Relaxed surfaces of FeCoB (P4/mbm)

Miller indices refer to the conventional cell with roughly a = 5.0 Å, c = 4.2 Å. A slab's termination, or an adsorbate's site, needn't be the most stable one. Unless it was free, the lattice is the bulk crystal's, which may come from another functional.

A (211) slab with C added as an adsorbate (20 B, 1 C, 20 Co and 20 Fe atoms, net moment 66 μB), relaxed in RPBE with the first 32 atoms held:
61
Lattice="6.6095 0 0 1.2176 8.2504 0 0 0 23.1762" pbc="T T F"
B 4.599 1.825 6.002
B 5.192 5.986 6.013
Fe 1.962 7.612 6.066
Co 1.404 3.479 6.206
Fe 5.351 3.874 6.221
Co 5.886 7.992 6.306
Fe 2.587 1.137 6.373
B 3.42 3.086 6.357
Co 3.234 5.219 6.379
B 4.003 7.199 6.526
Fe 7.168 5.734 6.62
Co 6.553 1.597 6.678
B 1.201 0.413 7.909
B 1.84 4.54 7.898
Fe 4.551 1.923 8.061
Co 5.19 6.057 8.075
Fe 6.487 3.725 8.294
Fe 2.564 6.519 8.299
Co 7.1 7.837 8.321
Co 1.905 2.365 8.363
Fe 3.235 0.031 8.611
Co 3.85 4.142 8.647
B 6.559 1.581 8.813
B 7.188 5.738 8.813
B 5.17 2.94 9.879
B 5.796 7.061 9.881
Co 1.276 0.377 10.027
Fe 1.874 4.481 10.022
Fe 5.229 0.801 10.341
Co 5.827 4.923 10.32
Fe 3.815 6.294 10.335
Co 3.217 2.172 10.356
Fe 0.561 2.607 10.644
Co 1.162 6.715 10.666
B 3.246 0.038 10.807
B 3.856 4.185 10.829
B 1.867 1.341 11.847
B 2.516 5.49 11.845
Co 5.194 2.957 12.01
Fe 5.803 7.069 12.065
Co 7.13 4.727 12.285
Fe 6.494 0.582 12.4
Fe 2.544 3.352 12.373
Co 3.167 7.499 12.354
Co 3.871 1.056 12.598
Fe 4.513 5.157 12.692
B 0.584 2.549 12.761
B 1.228 6.703 12.797
Co 2.38 5.391 13.938
Fe 1.88 1.368 14.036
B 6.401 8.184 14.118
Co 5.8 1.931 14.305
Fe 6.446 5.955 14.296
Co 4.483 7.491 14.401
Fe 3.656 3.186 14.465
Co 0.928 3.594 14.456
B 5.511 4.069 14.538
B 3.918 1.133 14.649
Fe 1.84 7.65 14.684
B 4.343 5.332 14.868
C 3.24 6.385 15.239

A (211) slab with C added as an adsorbate (20 B, 1 C, 20 Co and 20 Fe atoms, net moment 65.4 μB), relaxed in RPBE with the first 32 atoms held:
61
Lattice="6.6095 0 0 1.2176 8.2504 0 0 0 23.1762" pbc="T T F"
B 4.599 1.825 6.002
B 5.192 5.986 6.013
Fe 1.962 7.612 6.066
Co 1.404 3.479 6.206
Fe 5.351 3.874 6.221
Co 5.886 7.992 6.306
Fe 2.587 1.137 6.373
B 3.42 3.086 6.357
Co 3.234 5.219 6.379
B 4.003 7.199 6.526
Fe 7.168 5.734 6.62
Co 6.553 1.597 6.678
B 1.201 0.413 7.909
B 1.84 4.54 7.898
Fe 4.551 1.923 8.061
Co 5.19 6.057 8.075
Fe 6.487 3.725 8.294
Fe 2.564 6.519 8.299
Co 7.1 7.837 8.321
Co 1.905 2.365 8.363
Fe 3.235 0.031 8.611
Co 3.85 4.142 8.647
B 6.559 1.581 8.813
B 7.188 5.738 8.813
B 5.17 2.94 9.879
B 5.796 7.061 9.881
Co 1.276 0.377 10.027
Fe 1.874 4.481 10.022
Fe 5.229 0.801 10.341
Co 5.827 4.923 10.32
Fe 3.815 6.294 10.335
Co 3.217 2.172 10.356
Co 1.16 6.719 10.644
Fe 0.563 2.615 10.675
B 3.246 0.048 10.804
B 3.885 4.148 10.786
B 1.878 1.343 11.836
B 2.464 5.518 11.86
Co 5.196 2.952 12.042
Fe 5.806 7.075 12.07
Co 3.143 7.501 12.336
Fe 6.454 0.579 12.36
Fe 2.571 3.38 12.371
Co 7.124 4.708 12.368
Co 3.858 1.034 12.64
Fe 4.486 5.185 12.585
B 1.23 6.666 12.752
B 0.552 2.618 12.861
Fe 1.764 1.262 13.95
Co 2.51 5.531 13.987
B 5.818 4.031 14.061
Co 5.779 1.857 14.3
Fe 6.494 6.021 14.312
B 6.16 8.214 14.308
Fe 3.846 3.393 14.433
Co 4.363 7.326 14.36
Co 1.251 3.54 14.585
B 4.559 5.291 14.64
Fe 1.634 7.743 14.609
B 3.724 1.203 14.779
C 2.603 2.261 15.236

A (211) slab with O added as an adsorbate (20 B, 20 Co, 20 Fe and 1 O atoms, net moment 66.8 μB), relaxed in RPBE with the first 32 atoms held:
61
Lattice="6.6095 0 0 1.2176 8.2504 0 0 0 23.1762" pbc="T T F"
B 4.599 1.825 6.002
B 5.192 5.986 6.013
Fe 1.962 7.612 6.066
Co 1.404 3.479 6.206
Fe 5.351 3.874 6.221
Co 5.886 7.992 6.306
Fe 2.587 1.137 6.373
B 3.42 3.086 6.357
Co 3.234 5.219 6.379
B 4.003 7.199 6.526
Fe 7.168 5.734 6.62
Co 6.553 1.597 6.678
B 1.201 0.413 7.909
B 1.84 4.54 7.898
Fe 4.551 1.923 8.061
Co 5.19 6.057 8.075
Fe 6.487 3.725 8.294
Fe 2.564 6.519 8.299
Co 7.1 7.837 8.321
Co 1.905 2.365 8.363
Fe 3.235 0.031 8.611
Co 3.85 4.142 8.647
B 6.559 1.581 8.813
B 7.188 5.738 8.813
B 5.17 2.94 9.879
B 5.796 7.061 9.881
Co 1.276 0.377 10.027
Fe 1.874 4.481 10.022
Fe 5.229 0.801 10.341
Co 5.827 4.923 10.32
Fe 3.815 6.294 10.335
Co 3.217 2.172 10.356
Co 1.161 6.723 10.649
Fe 0.566 2.613 10.656
B 3.252 0.029 10.792
B 3.876 4.169 10.822
B 2.479 5.505 11.84
B 1.865 1.351 11.854
Co 5.184 2.934 12.007
Fe 5.802 7.052 12.069
Co 7.109 4.73 12.346
Fe 6.5 0.574 12.353
Fe 2.539 3.365 12.364
Co 3.168 7.49 12.361
Co 3.851 1.023 12.584
Fe 4.491 5.167 12.683
B 0.564 2.571 12.8
B 1.222 6.683 12.767
B 5.727 3.887 13.928
Fe 1.911 1.345 14.049
Co 2.47 5.481 13.959
B 6.315 8.17 14.056
Co 5.868 1.823 14.296
Fe 3.763 3.2 14.386
Fe 6.496 5.962 14.371
Co 4.408 7.423 14.401
Co 1.102 3.593 14.489
Fe 1.719 7.727 14.606
B 3.922 1.135 14.651
B 4.375 5.109 14.907
O 5.023 5.942 15.756

A (211) slab with O added as an adsorbate (20 B, 20 Co, 20 Fe and 1 O atoms, net moment 67.1 μB), relaxed in RPBE with the first 32 atoms held:
61
Lattice="6.6095 0 0 1.2176 8.2504 0 0 0 23.1762" pbc="T T F"
B 4.599 1.825 6.002
B 5.192 5.986 6.013
Fe 1.962 7.612 6.066
Co 1.404 3.479 6.206
Fe 5.351 3.874 6.221
Co 5.886 7.992 6.306
Fe 2.587 1.137 6.373
B 3.42 3.086 6.357
Co 3.234 5.219 6.379
B 4.003 7.199 6.526
Fe 7.168 5.734 6.62
Co 6.553 1.597 6.678
B 1.201 0.413 7.909
B 1.84 4.54 7.898
Fe 4.551 1.923 8.061
Co 5.19 6.057 8.075
Fe 6.487 3.725 8.294
Fe 2.564 6.519 8.299
Co 7.1 7.837 8.321
Co 1.905 2.365 8.363
Fe 3.235 0.031 8.611
Co 3.85 4.142 8.647
B 6.559 1.581 8.813
B 7.188 5.738 8.813
B 5.17 2.94 9.879
B 5.796 7.061 9.881
Co 1.276 0.377 10.027
Fe 1.874 4.481 10.022
Fe 5.229 0.801 10.341
Co 5.827 4.923 10.32
Fe 3.815 6.294 10.335
Co 3.217 2.172 10.356
Co 1.161 6.719 10.638
Fe 0.561 2.612 10.653
B 3.249 0.049 10.81
B 3.876 4.15 10.794
B 1.858 1.359 11.863
B 2.487 5.518 11.854
Co 5.195 2.941 12.036
Fe 5.804 7.067 12.06
Co 7.14 4.73 12.3
Co 3.16 7.519 12.344
Fe 6.475 0.565 12.363
Fe 2.567 3.369 12.395
Fe 4.495 5.16 12.606
Co 3.85 1.041 12.674
B 1.232 6.672 12.749
B 0.608 2.543 12.766
Co 2.487 5.502 13.977
Fe 1.842 1.364 14.079
B 6.25 8.135 14.165
Co 5.834 1.878 14.263
B 5.633 4.024 14.264
Fe 6.47 5.954 14.308
Co 4.376 7.296 14.331
Co 0.998 3.644 14.441
Fe 3.715 3.298 14.512
Fe 1.68 7.723 14.581
B 4.454 5.274 14.67
B 3.909 1.001 14.872
O 3.135 1.782 15.686

A (211) slab (20 B, 20 Co and 20 Fe atoms, net moment 67.1 μB), relaxed in RPBE with the first 32 atoms held:
60
Lattice="6.6095 0 0 1.2176 8.2504 0 0 0 23.1762" pbc="T T F"
B 4.599 1.825 6.002
B 5.192 5.986 6.013
Fe 1.962 7.612 6.066
Co 1.404 3.479 6.206
Fe 5.351 3.874 6.221
Co 5.886 7.992 6.306
Fe 2.587 1.137 6.373
B 3.42 3.086 6.357
Co 3.234 5.219 6.379
B 4.003 7.199 6.526
Fe 7.168 5.734 6.62
Co 6.553 1.597 6.678
B 1.201 0.413 7.909
B 1.84 4.54 7.898
Fe 4.551 1.923 8.061
Co 5.19 6.057 8.075
Fe 6.487 3.725 8.294
Fe 2.564 6.519 8.299
Co 7.1 7.837 8.321
Co 1.905 2.365 8.363
Fe 3.235 0.031 8.611
Co 3.85 4.142 8.647
B 6.559 1.581 8.813
B 7.188 5.738 8.813
B 5.17 2.94 9.879
B 5.796 7.061 9.881
Co 1.276 0.377 10.027
Fe 1.874 4.481 10.022
Fe 5.229 0.801 10.341
Co 5.827 4.923 10.32
Fe 3.815 6.294 10.335
Co 3.217 2.172 10.356
Co 1.162 6.717 10.649
Fe 0.562 2.613 10.655
B 3.251 0.033 10.795
B 3.873 4.157 10.799
B 1.856 1.359 11.867
B 2.488 5.512 11.863
Co 5.194 2.953 12.029
Fe 5.811 7.064 12.063
Co 7.139 4.73 12.311
Fe 6.479 0.574 12.378
Fe 2.559 3.37 12.382
Co 3.163 7.508 12.354
Co 3.855 1.036 12.605
Fe 4.496 5.17 12.622
B 0.595 2.553 12.779
B 1.235 6.681 12.767
Co 2.49 5.497 13.998
Fe 1.877 1.359 14.061
B 6.255 8.144 14.157
Co 5.811 1.874 14.295
B 5.624 4.009 14.319
Fe 6.457 5.958 14.3
Co 4.373 7.351 14.37
Fe 3.695 3.218 14.454
Co 1.032 3.615 14.467
Fe 1.686 7.732 14.613
B 3.852 1.107 14.669
B 4.443 5.268 14.681
